Relaxed structures: Pnma ThS2(011) on Fm-3m HfO2(110)

1 cell of ThS2(011) on 4 of HfO2(110), with [100] along [1-10]; the film is strained by +4.6% and −2.0% in the plane and −1.4% along its normal. The learned potential PET-MAD placed the film on the substrate, for up to three pairs of terminations. DFT then relaxed up to 6 Å on each side of the interface, with the rest of the substrate held and the rest of the film rigid, and the same atoms of each slab alone.

The interface (44 Hf, 88 O, 48 S and 24 Th atoms), relaxed in r2SCAN+rVV10:
204
Lattice="7.1247 0 0 0 10.0759 0 0 0 56" pbc="T T F"
O 1.782 1.212 7.054
O 5.344 1.212 7.054
O 1.782 3.824 7.051
O 5.344 3.824 7.051
O 1.782 6.25 7.054
O 5.344 6.25 7.054
O 1.782 8.862 7.051
O 5.344 8.862 7.051
Hf 0.001 5.034 7.309
Hf 3.563 5.034 7.309
Hf 0.001 10.072 7.309
Hf 3.563 10.072 7.309
Hf 1.783 2.517 8.706
Hf 5.345 2.517 8.706
Hf 1.783 7.554 8.706
Hf 5.345 7.554 8.706
O 0.001 1.262 8.878
O 3.563 1.262 8.878
O 0.002 3.763 8.877
O 3.564 3.763 8.877
O 0.001 6.3 8.878
O 3.563 6.3 8.878
O 0.002 8.801 8.877
O 3.564 8.801 8.877
Hf 3.561 0 10.73
Hf 7.124 0 10.73
O 1.782 1.262 10.658
O 5.344 1.262 10.658
O 1.782 3.783 10.658
O 5.344 3.783 10.658
Hf 3.561 5.038 10.73
Hf 7.124 5.038 10.73
O 1.782 6.3 10.658
O 5.344 6.3 10.658
O 1.782 8.821 10.658
O 5.344 8.821 10.658
O 0 1.259 12.444
O 3.562 1.259 12.444
Hf 1.781 2.519 12.444
Hf 5.343 2.519 12.444
O 0 3.779 12.444
O 3.562 3.779 12.444
O 0 6.297 12.444
O 3.562 6.297 12.444
Hf 1.781 7.557 12.444
Hf 5.343 7.557 12.444
O 0 8.816 12.444
O 3.562 8.816 12.444
Hf 0 0 14.225
Hf 3.562 0 14.225
O 1.781 1.259 14.225
O 5.343 1.259 14.225
O 1.781 3.779 14.225
O 5.343 3.779 14.225
Hf 0 5.038 14.225
Hf 3.562 5.038 14.225
O 1.781 6.297 14.225
O 5.343 6.297 14.225
O 1.781 8.816 14.225
O 5.343 8.816 14.225
O 0 1.259 16.006
O 3.562 1.259 16.006
Hf 1.781 2.519 16.006
Hf 5.343 2.519 16.006
O 0 3.779 16.006
O 3.562 3.779 16.006
O 0 6.297 16.006
O 3.562 6.297 16.006
Hf 1.781 7.557 16.006
Hf 5.343 7.557 16.006
O 0 8.816 16.006
O 3.562 8.816 16.006
Hf 0 0 17.787
Hf 3.562 0 17.787
O 1.781 1.259 17.787
O 5.343 1.259 17.787
O 1.781 3.779 17.787
O 5.343 3.779 17.787
Hf 0 5.038 17.787
Hf 3.562 5.038 17.787
O 1.781 6.297 17.787
O 5.343 6.297 17.787
O 1.781 8.816 17.787
O 5.343 8.816 17.787
O 0 1.259 19.568
O 3.562 1.259 19.568
Hf 1.781 2.519 19.568
Hf 5.343 2.519 19.568
O 0 3.779 19.568
O 3.562 3.779 19.568
O 0 6.297 19.568
O 3.562 6.297 19.568
Hf 1.781 7.557 19.568
Hf 5.343 7.557 19.568
O 0 8.816 19.568
O 3.562 8.816 19.568
O 1.787 4.028 21.119
O 1.775 9.066 21.118
Hf 0.032 0.01 21.341
O 5.36 1.375 21.292
Hf 3.529 5.049 21.343
O 5.329 6.413 21.292
O 5.304 3.902 21.419
Hf 0.024 5.033 21.355
O 5.381 8.94 21.418
Hf 3.538 10.072 21.356
O 1.76 1.415 21.523
O 1.798 6.453 21.522
Hf 5.336 2.571 23.042
O 0.12 3.571 22.966
Hf 5.35 7.608 23.041
O 3.441 8.607 22.967
O 3.34 3.565 23.096
O 0.219 8.607 23.095
O 3.826 1.07 23.309
O 6.862 6.111 23.312
O 6.814 1.074 23.427
Hf 1.681 2.289 23.417
O 3.87 6.108 23.419
Hf 1.877 7.329 23.416
O 5.335 3.787 24.694
O 5.35 8.821 24.695
O 1.766 0.913 24.838
O 1.797 5.952 24.837
Hf 3.348 4.622 24.918
Hf 0.002 4.846 24.899
Hf 0.211 9.662 24.92
Hf 3.56 9.882 24.897
O 1.626 3.532 25.084
O 1.933 8.57 25.083
O 4.404 0.846 26.318
O 6.288 5.881 26.326
S 3.889 3.988 27.278
S 6.794 9.025 27.279
S 1.048 1.85 27.785
S 2.511 6.888 27.787
Th 5.415 1.495 28.177
Th 5.269 6.532 28.179
Th 1.861 4.356 29.172
Th 1.696 9.395 29.173
S 6.234 4.087 29.28
S 4.449 9.127 29.278
S 3.4 2.19 30.285
S 0.156 7.229 30.286
S 6.924 0.782 30.845
S 3.757 5.818 30.844
S 1.032 3.933 31.81
S 2.525 8.972 31.81
Th 5.37 3.574 31.977
Th 5.311 8.613 31.976
Th 1.788 1.435 32.894
Th 1.769 6.472 32.892
S 4.588 1.028 33.109
S 6.092 6.065 33.107
S 3.364 4.163 34.041
S 0.194 9.203 34.039
S 6.929 2.799 34.625
S 3.752 7.832 34.621
S 2.534 0.9 35.556
S 1.023 5.938 35.556
Th 5.331 0.493 35.767
Th 5.353 5.53 35.768
Th 1.788 3.431 36.68
Th 1.769 8.467 36.678
S 4.588 3.023 36.895
S 6.092 8.06 36.893
S 0.194 1.122 37.825
S 3.364 6.158 37.827
S 6.929 4.794 38.411
S 3.752 9.827 38.407
S 2.534 2.895 39.342
S 1.023 7.934 39.341
Th 5.331 2.489 39.553
Th 5.353 7.525 39.554
Th 1.769 0.387 40.463
Th 1.788 5.426 40.466
S 4.588 5.018 40.681
S 6.092 10.055 40.678
S 0.194 3.117 41.61
S 3.364 8.153 41.612
S 3.752 1.746 42.193
S 6.929 6.789 42.197
S 2.534 4.89 43.128
S 1.023 9.929 43.127
Th 5.331 4.484 43.339
Th 5.353 9.52 43.34
Th 1.673 2.337 44.199
Th 1.884 7.377 44.201
S 6.011 1.999 44.451
S 4.671 7.036 44.455
S 3.33 0.091 45.404
S 0.23 5.136 45.405
S 3.555 3.712 45.835
S 0 8.757 45.838
S 0.745 1.752 46.958
S 2.814 6.791 46.965
Th 5.074 1.809 47.181
Th 5.609 6.851 47.184
Th 1.549 4.307 47.84
Th 2.01 9.351 47.842
S 5.975 4.243 48.453
S 4.712 9.284 48.461
S 3.029 2.137 49.004
S 0.527 7.184 49.005

The strained slab of Pnma ThS2(011) alone (48 S and 24 Th atoms), relaxed in r2SCAN+rVV10:
72
Lattice="7.1247 0 0 0 10.0759 0 0 0 35.84" pbc="T T F"
S 4.103 3.705 7.01
S 6.573 8.743 7.011
S 1.136 1.635 7.574
S 2.415 6.672 7.574
Th 5.556 1.564 8.156
Th 5.121 6.601 8.155
Th 2.051 4.084 8.806
Th 1.501 9.123 8.806
S 6.39 4.138 9.03
S 4.287 9.176 9.028
S 3.568 2.195 10.168
S 7.108 7.233 10.168
S 6.891 0.765 10.606
S 3.785 5.803 10.605
S 1.101 3.91 11.548
S 2.451 8.949 11.548
Th 5.439 3.601 11.785
Th 5.237 8.64 11.785
Th 1.785 1.431 12.696
Th 1.766 6.467 12.693
S 4.586 1.023 12.911
S 6.089 6.06 12.908
S 3.362 4.158 13.842
S 0.191 9.198 13.84
S 6.927 2.794 14.427
S 3.75 7.827 14.423
S 2.532 0.895 15.358
S 1.021 5.934 15.357
Th 5.329 0.489 15.569
Th 5.35 5.525 15.57
Th 1.785 3.426 16.481
Th 1.766 8.463 16.479
S 4.586 3.018 16.696
S 6.089 8.055 16.694
S 0.191 1.117 17.626
S 3.362 6.153 17.628
S 6.927 4.789 18.212
S 3.75 9.822 18.209
S 2.532 2.89 19.143
S 1.021 7.929 19.143
Th 5.329 2.484 19.354
Th 5.35 7.521 19.355
Th 1.766 0.382 20.265
Th 1.785 5.421 20.267
S 4.586 5.013 20.482
S 6.089 10.05 20.48
S 0.191 3.113 21.412
S 3.362 8.148 21.414
S 3.75 1.741 21.994
S 6.927 6.784 21.998
S 2.532 4.886 22.929
S 1.021 9.924 22.928
Th 5.329 4.479 23.14
Th 5.35 9.516 23.141
Th 1.67 2.332 24
Th 1.882 7.372 24.002
S 6.008 1.994 24.253
S 4.668 7.031 24.257
S 3.328 0.086 25.205
S 0.228 5.132 25.206
S 3.553 3.708 25.637
S 7.123 8.752 25.64
S 0.743 1.747 26.759
S 2.812 6.786 26.766
Th 5.071 1.805 26.983
Th 5.607 6.846 26.986
Th 1.547 4.303 27.642
Th 2.007 9.347 27.643
S 5.972 4.238 28.255
S 4.709 9.28 28.262
S 3.026 2.133 28.805
S 0.525 7.179 28.806
